Relaxed structures from a DFT study of one CH4 molecule in organosilicate glass (SiCOH) with two methyl groups to three Si (modelled as Si27C18O45H54)

They can include metastable forms, forms that only their symmetry keeps from distorting, and reference structures, such as a clean host or a free molecule. Many lattices were held, and may come from another functional. Learned potentials proposed many of the starting structures, and made any amorphous part.

A cell of the film with one added CH4 (19 C, 58 H, 45 O and 27 Si atoms), relaxed in r2SCAN+rVV10:
149
Lattice="12.2926 -0.1886 -0.4651 -0.1906 12.2777 -0.1508 -0.4662 -0.141 12.1896" pbc="T T T"
O 9.955 8.068 -0.409
Si 6.287 10.068 -0.167
O 10.995 10.483 -0.242
O 10.487 2.582 -0.118
Si 2.24 11.377 -0.136
Si 5.083 0.511 0.13
O 0.797 2.359 0.179
Si 3.578 8.638 0.173
H 8.789 12.057 0.226
H 9.003 5.22 0.268
O 5.138 9.066 0.349
H 10.761 5.288 0.378
O 3.613 0.04 0.608
O 5.54 3.648 0.646
Si 11.803 2.073 0.701
O 8.02 2.678 0.787
C 9.836 5.579 0.882
Si 11.855 11.242 0.889
O 1.131 11.289 1.018
O 11.602 0.509 1.1
Si 9.712 7.391 1.052
O 7.314 10.259 1.073
O 5.906 1.155 1.375
Si 6.554 2.661 1.458
O 8.227 7.826 1.584
O 2.915 8.366 1.621
H 9.787 5.058 1.84
O 10.799 8.027 2.115
C 12.081 3.058 2.229
Si 7.807 9.252 2.248
O 11.611 10.566 2.334
H 0.006 4.296 2.473
H 2.62 0.548 2.897
H 11.204 3.028 2.884
O 9.136 9.876 2.94
H 7.587 0.102 3.033
O 6.663 3.107 2.995
Si 10.699 9.404 3.008
H 3.594 3.274 3.062
Si 3.012 8.332 3.244
H 0.638 2.835 3.251
O 6.659 9.075 3.348
H 4.163 4.908 3.451
H 0.694 7.509 3.511
H 1.89 6.208 3.581
O 4.445 7.676 3.649
C 4.053 3.89 3.844
O 2.893 9.844 3.828
H 9.036 4.486 3.86
C 1.683 7.239 3.892
C 2.402 0.367 3.952
H 1.335 0.142 4.055
C 7.751 0.165 4.113
H 8.365 1.051 4.311
Si 5.703 3.234 4.324
Si 5.885 8.018 4.314
O 4.831 11.571 4.266
H 8.13 11.564 4.269
O 6.762 6.65 4.357
H 2.616 1.283 4.515
H 9.722 5.978 4.528
Si 3.24 11.287 4.489
H 3.366 3.923 4.696
C 11.251 9.182 4.745
C 9.116 5.097 4.765
Si 6.172 0.264 5.039
O 5.577 1.786 5.042
H 1.654 7.253 4.987
H 10.751 8.34 5.234
Si 7.425 5.544 5.345
H 0.039 9.213 5.261
H 11.016 10.09 5.313
O 6.473 4.226 5.351
H 9.648 4.508 5.52
H 11.833 2.476 5.647
H 0.803 3.907 5.941
C 5.664 8.72 5.993
H 5.019 9.601 5.962
O 2.97 11.206 6.091
H 6.619 9.016 6.432
C 0.457 3.068 6.547
O 6.457 -0.173 6.581
H 1.221 2.288 6.57
H 8.305 2.265 6.624
H 4.332 5.136 6.705
H 5.209 7.984 6.665
O 7.454 6.142 6.846
H 3.442 3.784 7.435
H 11.566 0.64 7.526
C 8.741 2.138 7.621
H 0.263 3.406 7.567
C 3.94 4.737 7.645
H 9.241 1.165 7.651
Si 2.995 11.135 7.704
H 9.5 2.914 7.76
H 1.361 9.314 7.845
H 3.02 8.698 7.866
H 3.185 5.434 8.029
H 11.371 11.262 8.008
Si 6.033 11.805 7.994
C 2.366 9.492 8.244
O 4.507 11.361 8.261
C 11.741 0.033 8.419
O 2.26 0.076 8.42
O 6.354 3.39 8.422
Si 7.48 6.456 8.434
H 9.863 5.931 8.524
O 7.038 10.629 8.466
O 7.467 8.064 8.604
Si 7.4 2.246 8.883
Si 5.28 4.511 8.883
O 6.592 0.842 9.007
O 6.106 5.897 9.115
H 10.997 0.315 9.174
C 9.006 5.743 9.18
H 8.924 4.664 9.33
H 11.355 7.763 9.297
H 2.321 9.409 9.333
Si 7.515 9.436 9.433
Si 1.152 0.48 9.528
O 1.38 2.038 9.943
H 0.752 5.022 9.858
O 9.044 9.713 9.888
H 11.525 4.104 9.952
C 11.632 8.537 10.021
H -0.159 9.536 9.951
H 9.219 6.192 10.153
O 4.619 4.063 10.294
O 7.992 2.639 10.358
H 3.618 7.186 10.371
C 0.26 4.539 10.708
O 6.559 9.315 10.732
O 1.15 11.831 10.7
H 1.973 6.838 10.94
Si 10.153 9.14 10.928
H 9.211 -0.198 10.953
H 7.463 -0.133 11.15
O 4.46 1.55 11.206
Si 1.161 3.019 11.225
H 0.065 8.295 11.182
C 2.998 7.036 11.262
Si 4.187 3.138 11.52
H 0.209 5.266 11.526
C 8.41 0.152 11.609
O 5.203 11.363 11.585
O 2.338 9.768 11.693
Si 8.49 1.967 11.762
O 2.624 3.383 11.847
H 3.371 6.146 11.778

A cell of the film with one added CH4 (19 C, 58 H, 45 O and 27 Si atoms), relaxed in r2SCAN+rVV10:
149
Lattice="12.2926 -0.1886 -0.4651 -0.1906 12.2777 -0.1508 -0.4662 -0.141 12.1896" pbc="T T T"
O 11.09 10.426 -0.26
C 3.081 7.046 -0.207
O 5.145 8.956 -0.177
O 10.512 2.547 -0.055
Si 2.161 11.355 -0.059
Si 5.032 0.53 0.034
H 8.926 5.227 0.023
H 2.07 6.818 0.142
H 3.759 6.307 0.236
H 10.662 5.239 0.33
Si 3.606 8.733 0.28
H 8.785 12.047 0.26
O 0.841 2.387 0.363
O 3.563 0.064 0.53
O 5.533 3.658 0.61
C 9.695 5.558 0.73
Si 11.797 2.03 0.807
O 8.009 2.662 0.769
Si 9.6 7.37 0.912
Si 11.85 11.182 0.943
O 7.113 10.251 0.985
O 11.599 0.45 1.14
O 1.155 11.242 1.195
O 5.873 1.147 1.285
Si 6.53 2.646 1.411
O 8.095 7.822 1.369
H 9.524 5.031 1.671
O 3.46 8.989 1.869
O 10.637 7.966 2.044
Si 7.644 9.204 2.1
H 12.086 4.047 2.195
C 11.958 2.975 2.377
O 11.487 10.483 2.352
H 0.755 7.8 2.84
O 8.964 9.822 2.822
H 7.443 0.081 2.943
H 1.889 6.437 2.852
H 2.57 0.484 3.002
H 11.066 2.845 3
O 6.631 3.082 2.951
H 3.583 3.405 3.044
Si 10.517 9.327 2.956
O 6.492 8.952 3.181
H 0.532 2.809 3.41
C 1.619 7.373 3.356
Si 3.066 8.506 3.368
H 4.21 5.01 3.47
C 4.07 3.987 3.836
H 9.044 4.512 3.805
C 7.655 0.151 4.013
O 4.333 7.677 3.975
C 2.34 0.371 4.064
H 1.272 0.149 4.165
H 8.3 1.021 4.18
H 8.025 11.538 4.154
Si 5.694 3.251 4.289
O 2.77 9.834 4.255
O 6.729 6.619 4.36
H 1.311 7.115 4.375
Si 5.881 8.006 4.355
O 4.763 11.557 4.363
H 9.709 6.02 4.452
H 2.546 1.322 4.568
H 3.392 4.026 4.695
C 9.131 5.127 4.708
C 10.977 9.052 4.711
Si 3.178 11.346 4.7
Si 6.128 0.291 5.016
O 5.506 1.8 4.985
H 10.351 8.287 5.183
O 6.526 4.183 5.326
Si 7.443 5.526 5.329
H -0.267 8.94 5.266
H 10.845 9.983 5.272
H 9.698 4.552 5.447
H 11.88 6.282 6.018
C 5.939 8.844 5.979
H 5.313 9.738 5.951
H 6.952 9.15 6.251
O 2.979 11.463 6.308
H 1.158 5.626 6.475
O 6.51 -0.062 6.556
H 8.341 2.274 6.619
H 4.518 5.25 6.699
O 7.48 6.115 6.834
H 5.569 8.189 6.773
C 0.328 5.96 7.1
H 11.939 0.521 7.284
H 3.517 3.97 7.412
C 8.797 2.209 7.612
C 4.081 4.884 7.632
H -0.133 5.094 7.58
H 9.364 1.273 7.663
H 9.504 3.039 7.715
H 3.148 8.695 7.689
H 11.764 11.113 7.676
H 0.702 6.646 7.864
H 1.509 9.317 7.917
Si 3.161 11.132 7.881
H 3.374 5.636 7.998
Si 6.198 11.812 7.955
C 2.551 9.431 8.239
O 7.299 10.672 8.29
O 4.727 11.249 8.295
H 9.975 5.869 8.382
Si 7.598 6.462 8.415
O 6.379 3.378 8.475
C -0.318 0.065 8.633
O 7.61 8.075 8.56
H 11.066 0.042 8.755
O 2.537 -0.012 8.865
Si 7.473 2.263 8.896
Si 5.364 4.565 8.908
O 6.72 0.827 9.016
C 9.15 5.739 9.092
O 6.263 5.902 9.172
H 9.041 4.671 9.297
H 11.416 7.702 9.262
H 2.605 9.198 9.306
Si 7.708 9.492 9.308
Si 1.181 0.397 9.647
O 9.239 9.738 9.774
H 11.465 3.985 9.945
H 0.673 5.029 9.998
H 9.432 6.218 10.033
C 11.733 8.436 10.011
H 0.002 9.415 9.97
O 1.27 1.966 10.062
O 4.613 4.144 10.286
O 8.081 2.64 10.367
O 6.734 9.497 10.589
C 0.155 4.474 10.786
H 2.643 6.767 10.897
Si 10.26 9.112 10.873
O 0.886 11.788 10.861
H 9.23 -0.236 10.992
O 4.419 1.598 11.138
H 7.479 -0.141 11.171
H 0.127 8.128 11.167
Si 1.115 2.997 11.315
O 5.127 11.388 11.447
Si 4.168 3.183 11.483
C 8.427 0.133 11.635
H -0.01 5.16 11.623
O 9.483 7.927 11.673
O 2.254 9.751 11.732
Si 8.522 1.949 11.78
O 2.607 3.42 11.822
Si 5.797 9.953 11.802

A cell of the film with one added CH4 (19 C, 58 H, 45 O and 27 Si atoms), relaxed in r2SCAN+rVV10:
149
Lattice="12.2926 -0.1886 -0.4651 -0.1906 12.2777 -0.1508 -0.4662 -0.141 12.1896" pbc="T T T"
O 9.939 8.14 -0.477
O 10.995 10.558 -0.339
O 10.448 2.654 -0.175
Si 2.287 11.402 -0.154
O 0.738 2.399 -0.005
Si 6.31 10.056 -0.034
Si 5.131 0.504 0.198
H 9.068 5.257 0.22
Si 3.598 8.648 0.187
H 8.773 12.1 0.249
H 10.828 5.349 0.251
O 5.121 9.12 0.518
Si 11.798 2.146 0.584
O 3.656 0.028 0.653
O 5.535 3.645 0.742
O 8.023 2.713 0.835
C 9.922 5.629 0.796
Si 11.846 11.321 0.796
O 1.122 11.357 0.944
O 11.6 0.588 1.001
Si 9.778 7.437 0.984
O 7.363 10.246 1.187
O 5.94 1.151 1.451
Si 6.57 2.664 1.534
O 8.314 7.824 1.608
O 2.856 8.282 1.576
H 9.921 5.108 1.756
O 10.909 8.085 1.987
O 11.588 10.665 2.242
H 0.101 4.37 2.316
Si 7.897 9.22 2.333
C -0.124 3.326 2.553
H 11.326 3.124 2.787
H 2.609 0.53 2.897
Si 10.824 9.419 2.943
O 9.238 9.812 3.034
H 7.555 0.11 3.115
H 0.746 2.9 3.066
O 6.69 3.086 3.077
H 3.615 3.279 3.123
Si 3.016 8.275 3.195
H 4.214 4.898 3.525
H 0.758 7.307 3.499
O 6.777 9.017 3.458
H 2.043 6.095 3.554
O 4.492 7.697 3.55
O 2.853 9.791 3.762
C 2.367 0.319 3.942
C 4.081 3.881 3.912
H 9.043 4.571 3.876
C 1.766 7.106 3.872
H 1.298 0.095 4.014
C 7.71 0.087 4.197
Si 5.885 7.974 4.33
H 8.045 11.442 4.295
O 4.785 11.52 4.283
Si 5.716 3.193 4.398
O 6.696 6.568 4.395
H 8.363 0.925 4.467
H 2.572 1.217 4.536
Si 3.19 11.221 4.464
H 9.691 6.031 4.649
C 11.63 9.143 4.567
H 3.39 3.922 4.761
C 9.103 5.122 4.82
H 0.398 9.121 4.869
H 1.745 7.112 4.967
Si 6.117 0.199 5.095
O 5.556 1.735 5.088
H 11.192 8.317 5.133
H 11.569 10.047 5.177
O 6.493 4.161 5.444
Si 7.401 5.511 5.405
H 9.64 4.497 5.541
H 8.841 9.714 5.757
C 5.565 8.639 6.011
H 4.915 9.514 5.971
H 9.873 11.142 5.992
O 2.891 11.091 6.056
H 6.491 8.928 6.513
C 9.299 10.367 6.503
O 6.151 12.03 6.496
H 5.081 7.877 6.633
H 8.213 2.224 6.658
H 4.266 5.14 6.793
O 7.411 6.149 6.89
H 9.957 9.781 7.148
H 8.523 10.834 7.104
H 3.288 3.898 7.604
H 9.135 1.127 7.701
C 8.645 2.103 7.657
Si 2.829 11.119 7.668
H 11.393 0.832 7.795
H 9.41 2.875 7.791
C 3.873 4.812 7.76
H 1.354 9.166 7.802
H 3.057 8.713 7.978
H 3.199 5.589 8.138
Si 5.848 11.809 8.063
O 1.975 0.016 8.255
C 2.305 9.459 8.262
O 4.283 11.502 8.293
O 6.258 3.375 8.43
H 11.046 11.538 8.437
H 9.844 5.925 8.503
Si 7.459 6.457 8.479
O 6.73 10.572 8.61
C 11.612 0.28 8.715
O 7.414 8.064 8.665
Si 7.302 2.237 8.912
O 6.493 0.835 9.047
Si 5.241 4.522 8.952
H 11.229 7.874 9.138
C 9.006 5.75 9.188
O 6.108 5.881 9.184
H 2.19 9.427 9.349
H 8.92 4.673 9.352
Si 1.123 0.537 9.531
H 11.046 0.748 9.529
Si 7.391 9.424 9.514
H 11.689 4.207 9.776
H 0.964 5.07 9.754
C 11.527 8.651 9.849
H -0.314 9.662 9.753
O 1.54 2.077 9.879
O 8.922 9.812 9.881
H 9.252 6.208 10.149
O 7.883 2.658 10.384
O 4.632 4.069 10.384
H 3.839 7.306 10.378
C 0.416 4.609 10.582
O 1.292 11.872 10.652
H 2.146 6.939 10.762
Si 10.094 9.226 10.845
O 6.537 9.224 10.875
H 9.202 -0.144 10.98
H 0.014 8.424 10.964
Si 1.229 3.058 11.146
H 7.455 -0.11 11.166
C 3.137 7.106 11.195
O 4.515 1.55 11.28
H 0.351 5.34 11.395
C 8.392 0.193 11.631
Si 4.209 3.131 11.601
H 3.457 6.184 11.687
O 2.354 9.776 11.708
O 5.266 11.355 11.671
Si 8.448 2.009 11.773
O 2.639 3.357 11.911

A cell of the film with one added CH4 (19 C, 58 H, 45 O and 27 Si atoms), relaxed in r2SCAN+rVV10:
149
Lattice="12.2926 -0.1886 -0.4651 -0.1906 12.2777 -0.1508 -0.4662 -0.141 12.1896" pbc="T T T"
Si 6.327 10.163 -0.336
O 11.07 10.45 -0.28
O 10.537 2.545 -0.067
H 8.812 5.269 -0.099
O 5.21 9.024 -0.129
Si 2.195 11.391 -0.087
Si 5.047 0.587 0.066
H 2.134 6.876 0.077
H 10.558 5.227 0.158
H 8.807 12.054 0.208
H 3.817 6.369 0.271
Si 3.658 8.796 0.273
O 0.866 2.412 0.425
O 3.58 0.101 0.543
O 5.606 3.729 0.597
C 9.613 5.573 0.586
Si 11.799 2.031 0.832
O 8.046 2.659 0.791
Si 9.571 7.383 0.799
Si 11.864 11.177 0.921
O 7.189 10.307 1.033
O 1.163 11.241 1.139
O 11.614 0.445 1.156
O 5.859 1.223 1.324
O 8.098 7.849 1.339
Si 6.565 2.702 1.425
H 9.453 5.045 1.53
O 10.673 7.938 1.885
O 3.462 9.075 1.853
Si 7.705 9.221 2.123
H 12.002 4.051 2.22
O 11.541 10.436 2.322
C 11.899 2.976 2.406
H 2.015 6.461 2.684
H 0.793 7.737 2.801
H 7.349 0.201 2.871
Si 10.607 9.233 2.892
O 9.055 9.757 2.858
H 2.539 0.47 2.96
H 10.996 2.824 3.007
O 6.665 3.155 2.96
H 3.61 3.464 3.03
O 6.559 8.989 3.216
C 1.695 7.332 3.268
Si 3.087 8.531 3.336
H 0.469 2.838 3.462
H 4.232 5.063 3.483
C 4.09 4.035 3.833
H 9.073 4.668 3.787
C 7.608 0.175 3.932
O 4.369 7.709 3.915
C 2.31 0.362 4.022
H 7.95 11.522 3.973
H 1.243 0.137 4.127
H 8.299 1 4.14
Si 5.71 3.292 4.29
H 1.437 6.968 4.268
O 2.764 9.828 4.26
O 4.739 11.582 4.333
O 6.741 6.644 4.376
Si 5.9 8.033 4.356
H 2.512 1.317 4.52
H 11.852 7.869 4.474
H 9.743 6.085 4.614
C 11.189 8.733 4.565
H 3.406 4.06 4.688
Si 3.157 11.355 4.676
C 9.143 5.18 4.753
Si 6.111 0.313 4.978
O 5.505 1.829 4.955
H 11.748 9.535 5.054
H 10.354 8.457 5.215
O 6.536 4.207 5.349
H 9.677 4.517 5.441
Si 7.445 5.555 5.358
H 10.219 11.287 5.419
H 8.707 10.362 5.6
C 5.885 8.847 5.994
H 5.275 9.752 5.951
C 9.444 10.974 6.121
H 6.883 9.127 6.334
O 2.96 11.504 6.28
O 6.498 -0.041 6.519
H 8.948 11.853 6.529
H 8.376 2.18 6.636
H 4.527 5.303 6.706
H 5.458 8.18 6.749
O 7.45 6.149 6.863
H 9.883 10.399 6.936
H 11.903 0.742 7.368
H 3.516 4.025 7.404
C 8.807 2.363 7.627
H 9.307 3.335 7.601
C 4.074 4.94 7.632
H 9.566 1.599 7.817
H 3.141 8.797 7.766
H 1.49 9.407 7.915
Si 3.137 11.231 7.864
Si 6.184 11.864 7.928
H 3.36 5.692 7.985
H -0.49 11.496 8.101
H 9.935 5.843 8.341
C 2.519 9.545 8.27
O 7.236 10.69 8.285
O 4.7 11.356 8.283
Si 7.579 6.499 8.442
O 6.344 3.416 8.506
O 7.588 8.111 8.589
C -0.311 0.229 8.67
O 2.529 0.128 8.805
H 11.078 0.126 8.818
Si 7.475 2.33 8.899
Si 5.338 4.614 8.926
O 6.766 0.872 8.973
C 9.143 5.777 9.097
O 6.249 5.939 9.208
H 11.453 7.758 9.233
H 2.54 9.35 9.345
Si 7.702 9.543 9.309
H 9.024 4.728 9.376
Si 1.209 0.514 9.655
O 9.253 9.81 9.706
H 9.479 6.309 9.989
C 11.74 8.495 9.989
H 0.01 9.482 9.962
O 1.326 2.063 10.129
H 11.486 4.045 10.07
H 0.685 5.095 10.1
O 4.56 4.196 10.291
O 8.075 2.686 10.381
O 6.788 9.57 10.632
Si 10.246 9.162 10.821
O 0.944 11.841 10.827
H 9.249 -0.193 10.942
C 0.181 4.539 10.897
H 2.787 6.811 10.892
H 7.499 -0.108 11.123
O 4.435 1.652 11.166
H 0.126 8.197 11.161
Si 1.149 3.058 11.404
Si 4.185 3.238 11.515
O 5.178 11.454 11.504
C 8.444 0.158 11.593
O 9.42 7.974 11.569
H 0.027 5.224 11.738
O 2.315 9.799 11.692
Si 8.538 1.969 11.776
O 2.639 3.468 11.929
C 2.697 6.96 11.973

A cell of the film with one added CH4 (19 C, 58 H, 45 O and 27 Si atoms), relaxed in r2SCAN+rVV10:
149
Lattice="12.2926 -0.1886 -0.4651 -0.1906 12.2777 -0.1508 -0.4662 -0.141 12.1896" pbc="T T T"
O 9.891 8.083 -0.464
Si 6.218 10.042 -0.361
Si 8.924 2.087 -0.34
C 3.02 7.002 -0.18
O 5.097 8.901 -0.171
O 11.036 10.446 -0.21
O 10.448 2.541 0.01
Si 2.119 11.318 0.021
Si 4.986 0.489 0.082
H 8.969 5.193 0.066
H 3.72 6.257 0.212
H 2.028 6.766 0.218
O 0.769 2.357 0.301
H 10.712 5.274 0.324
Si 3.567 8.68 0.319
H 8.715 12.057 0.367
O 3.523 0.028 0.602
O 5.437 3.617 0.655
Si 11.773 2.038 0.814
O 7.94 2.682 0.824
C 9.744 5.548 0.754
Si 9.587 7.353 0.958
O 7.072 10.172 1.011
Si 11.804 11.189 0.998
O 11.585 0.467 1.198
O 5.837 1.115 1.32
O 1.109 11.208 1.273
O 8.076 7.755 1.437
Si 6.457 2.629 1.457
H 9.622 5.007 1.695
O 3.456 8.907 1.915
O 10.624 7.968 2.079
Si 7.602 9.143 2.144
C 12.036 3.048 2.329
O 11.411 10.502 2.406
H -0.016 4.273 2.533
H 7.266 -0.023 2.921
H 1.866 6.365 2.864
H 0.725 7.723 2.891
O 8.909 9.777 2.876
O 6.54 3.063 2.998
H 11.144 3.061 2.962
Si 10.473 9.318 3.003
H 2.577 0.449 3.091
H 3.5 3.372 3.118
O 6.44 8.892 3.215
H 0.573 2.835 3.385
C 1.597 7.29 3.388
Si 3.04 8.428 3.41
H 4.119 4.976 3.556
H 10.71 0.587 3.796
H 8.966 4.411 3.838
C 3.986 3.95 3.913
C 7.539 0.104 3.971
O 4.302 7.609 4.04
C 2.285 0.293 4.134
H 8.165 0.998 4.056
H 7.952 11.524 4.123
H 1.22 0.043 4.159
Si 5.616 3.216 4.346
O 2.724 9.758 4.286
O 6.709 6.57 4.409
H 1.303 7.01 4.405
Si 5.851 7.95 4.403
H 9.676 5.903 4.481
O 4.697 11.494 4.471
H 2.437 1.231 4.681
C 9.078 5.023 4.74
C 10.952 9.025 4.749
C 10.851 0.874 4.839
H 3.311 3.976 4.775
Si 3.11 11.261 4.774
Si 6.068 0.252 5.049
O 5.43 1.755 5.024
H 10.412 1.858 5.017
H 11.919 0.909 5.063
H 10.389 8.199 5.196
H -0.272 8.989 5.287
H 10.758 9.926 5.341
O 6.458 4.14 5.384
Si 7.405 5.463 5.376
H 10.359 0.146 5.486
H 9.635 4.434 5.476
C 5.922 8.799 6.02
H 5.297 9.694 5.992
H 6.938 9.106 6.279
O 2.872 11.332 6.381
O 6.533 -0.071 6.574
H 8.382 2.133 6.691
H 4.465 5.222 6.741
H 5.56 8.15 6.823
O 7.474 6.061 6.878
H 11.85 0.4 7.377
H 3.498 3.914 7.449
C 8.812 2.206 7.695
H 9.427 3.111 7.736
C 4.044 4.837 7.674
H 3.221 8.598 7.72
H 11.79 10.976 7.691
H 9.47 1.343 7.84
Si 3.154 11.029 7.946
Si 6.201 11.79 7.969
H 3.325 5.572 8.055
C 11.945 -0.277 8.23
H 1.605 9.126 8.213
O 7.286 10.634 8.301
O 4.725 11.239 8.288
H 9.948 5.807 8.45
C 2.677 9.299 8.362
O 6.358 3.34 8.497
Si 7.576 6.424 8.458
O 7.594 8.039 8.597
H 11.039 -0.194 8.841
O 2.323 12.127 8.805
Si 7.457 2.24 8.943
Si 5.341 4.524 8.938
O 6.725 0.791 9.047
C 9.121 5.712 9.162
O 6.234 5.865 9.203
H 11.391 7.7 9.343
Si 7.68 9.464 9.335
H 9.005 4.654 9.413
H 2.911 9.068 9.405
Si 1.146 0.294 9.695
H 0.603 4.887 9.817
O 9.203 9.73 9.816
H 11.401 3.892 9.87
O 1.241 1.881 10.033
H 9.404 6.229 10.082
C 11.699 8.431 10.097
H -0.011 9.403 10.07
O 4.606 4.091 10.319
O 8.026 2.624 10.428
O 6.688 9.477 10.604
C 0.105 4.398 10.661
H 2.522 6.746 10.922
Si 10.216 9.12 10.93
O 0.838 11.753 10.948
H 9.15 -0.255 11.09
O 4.366 1.548 11.177
H 7.402 -0.151 11.28
Si 1.062 2.944 11.254
H 0.07 8.117 11.27
H -0.028 5.145 11.45
Si 4.112 3.138 11.502
O 5.073 11.339 11.5
C 8.353 0.127 11.733
O 2.541 3.386 11.781
O 2.209 9.714 11.81

A cell of the film (18 C, 54 H, 45 O and 27 Si atoms), relaxed in r2SCAN+rVV10:
144
Lattice="12.2926 -0.1886 -0.4651 -0.1906 12.2777 -0.1508 -0.4662 -0.141 12.1896" pbc="T T T"
O 9.953 8.109 -0.43
O 11.012 10.521 -0.269
Si 6.287 10.066 -0.182
O 10.468 2.628 -0.125
Si 2.236 11.371 -0.083
Si 5.078 0.505 0.141
O 0.772 2.397 0.11
H 9.055 5.237 0.247
Si 3.584 8.613 0.186
O 5.146 9.046 0.318
H 8.771 12.101 0.263
H 10.811 5.341 0.352
O 3.619 0.029 0.649
Si 11.802 2.118 0.661
O 5.499 3.641 0.658
O 8 2.726 0.78
C 9.882 5.615 0.858
Si 11.837 11.284 0.885
Si 9.721 7.423 1.028
O 11.602 0.556 1.063
O 7.305 10.258 1.065
O 1.123 11.307 1.073
O 5.924 1.153 1.368
Si 6.539 2.672 1.459
O 8.227 7.826 1.56
O 2.971 8.295 1.646
H 9.846 5.095 1.818
O 10.795 8.079 2.092
C 12.125 3.1 2.182
Si 7.777 9.236 2.237
O 11.525 10.636 2.329
H 0.041 4.339 2.422
H 11.27 3.064 2.865
H 7.55 0.102 3.045
H 2.57 0.549 2.989
O 6.646 3.112 2.997
Si 10.664 9.438 3.005
O 9.084 9.855 2.976
H 3.577 3.298 3.071
H 0.702 2.876 3.172
Si 3.005 8.294 3.27
O 6.596 9.036 3.296
H 4.159 4.93 3.448
H 0.667 7.517 3.476
H 1.835 6.193 3.588
O 4.412 7.63 3.747
C 4.043 3.916 3.847
H 9.024 4.495 3.834
O 2.884 9.821 3.814
C 1.639 7.229 3.886
C 2.35 0.329 4.037
H 1.288 0.081 4.124
C 7.714 0.163 4.125
H 8.335 1.042 4.325
Si 5.686 3.244 4.326
Si 5.881 8 4.328
O 4.798 11.568 4.285
H 8.086 11.556 4.28
O 6.773 6.642 4.361
Si 3.216 11.245 4.521
H 2.546 1.229 4.631
H 9.736 5.952 4.552
H 3.36 3.96 4.702
C 11.254 9.213 4.729
C 9.114 5.075 4.759
Si 6.134 0.271 5.048
O 5.539 1.793 5.035
H 1.579 7.251 4.98
H 10.793 8.345 5.213
H 0.048 9.281 5.224
Si 7.431 5.533 5.349
H 10.998 10.102 5.316
O 6.47 4.221 5.359
H 9.634 4.452 5.494
C 5.733 8.743 5.996
H 5.076 9.615 5.971
O 2.971 11.096 6.122
H 6.703 9.063 6.383
O 6.413 -0.149 6.595
H 8.31 2.225 6.628
H 4.356 5.183 6.724
H 5.319 8.021 6.708
O 7.47 6.137 6.848
H 3.434 3.856 7.458
H 11.555 0.596 7.562
C 8.735 2.09 7.628
H 9.211 1.105 7.663
C 3.964 4.792 7.667
Si 2.995 11.055 7.737
H 9.513 2.848 7.771
H 1.444 9.162 7.874
H 3.129 8.627 7.965
Si 6.014 11.807 8.007
H 3.238 5.511 8.063
H 11.311 11.239 8.09
C 2.426 9.398 8.3
O 4.498 11.34 8.292
O 2.22 -0.033 8.435
O 6.363 3.389 8.391
Si 7.516 6.46 8.435
O 7.039 10.637 8.449
C 11.719 0.01 8.471
H 9.905 5.953 8.503
O 7.496 8.07 8.603
Si 7.39 2.238 8.88
Si 5.311 4.518 8.887
O 6.566 0.843 9.026
O 6.157 5.89 9.136
H 10.992 0.339 9.223
C 9.053 5.752 9.162
H 8.975 4.671 9.299
H 11.358 7.776 9.292
H 2.349 9.342 9.389
Si 7.529 9.451 9.419
Si 1.144 0.431 9.551
H 0.785 4.998 9.732
H 11.548 4.069 9.783
O 1.406 1.998 9.908
H -0.146 9.546 9.927
O 9.056 9.751 9.866
C 11.638 8.557 10.006
H 9.269 6.19 10.14
O 4.665 4.046 10.296
O 7.976 2.652 10.351
H 3.604 7.185 10.364
C 0.267 4.523 10.572
O 6.574 9.33 10.718
O 1.151 11.822 10.749
H 1.951 6.86 10.919
Si 10.163 9.175 10.907
H 9.196 -0.179 10.988
H 7.448 -0.108 11.184
O 4.434 1.541 11.216
Si 1.16 3.022 11.151
C 2.979 7.032 11.25
H 0.07 8.32 11.173
H 0.175 5.263 11.375
Si 4.178 3.135 11.511
C 8.395 0.183 11.639
O 5.188 11.358 11.58
H 3.33 6.125 11.749
Si 8.474 2.001 11.764
O 2.611 3.406 11.79
O 2.315 9.752 11.763
